Relaxed point defects in NiMoPd (Pmmn)

Each is one defect in a periodic cell, named by the atoms that it adds and removes. Nearby atoms may have rearranged, and its site needn't be the most stable one. Unless it was free, the lattice is the bulk crystal's, which may come from another functional.

One Ni vacancy (Mo16Ni15Pd16), relaxed in r2SCAN:
47
Lattice="5.3665 7.5805 0 5.3665 -7.5805 0 -5.3665 0 -7.9565" pbc="T T T"
Ni 0.671 -2.85 -7.371
Ni -2.012 -2.843 -7.368
Ni 3.354 -2.843 -7.368
Ni -2.016 0.948 -7.38
Ni 0.671 0.948 -7.358
Ni 3.358 0.948 -7.38
Ni 0.671 4.745 -7.371
Mo -0.636 -4.758 -6.134
Mo 1.978 -4.758 -6.134
Mo -0.637 -0.95 -6.111
Mo 1.979 -0.95 -6.111
Mo -3.389 -0.927 -6.134
Mo 4.731 -0.927 -6.134
Mo -0.637 2.845 -6.111
Mo 1.979 2.845 -6.111
Pd 6.037 0.948 -4.754
Pd 0.671 -2.851 -4.723
Pd 3.354 -2.843 -4.745
Pd -2.014 0.948 -4.746
Pd 0.671 0.948 -4.693
Pd 3.356 0.948 -4.746
Pd 0.671 4.746 -4.723
Pd 3.354 4.738 -4.745
Pd 2.015 -4.743 -3.233
Pd 4.698 -4.748 -3.219
Pd -0.669 -0.938 -3.219
Pd 2.01 -0.938 -3.219
Pd 4.693 -0.942 -3.233
Pd 7.382 -0.942 -3.233
Pd 2.01 2.833 -3.219
Pd 4.693 2.837 -3.233
Mo 3.354 -2.843 -1.846
Mo 6.037 -2.845 -1.85
Mo 3.334 0.948 -1.841
Mo 6.037 0.948 -1.835
Mo 8.741 0.948 -1.841
Mo 3.354 4.738 -1.846
Mo 6.037 4.74 -1.85
Mo 0.671 0.948 -1.673
Ni 4.693 -4.733 -0.579
Ni 2.015 -0.952 -0.579
Ni 4.699 -0.949 -0.589
Ni 7.375 -0.949 -0.589
Ni 2.015 2.848 -0.579
Ni 4.699 2.844 -0.589
Ni 7.375 2.844 -0.589
Ni 4.693 6.628 -0.579
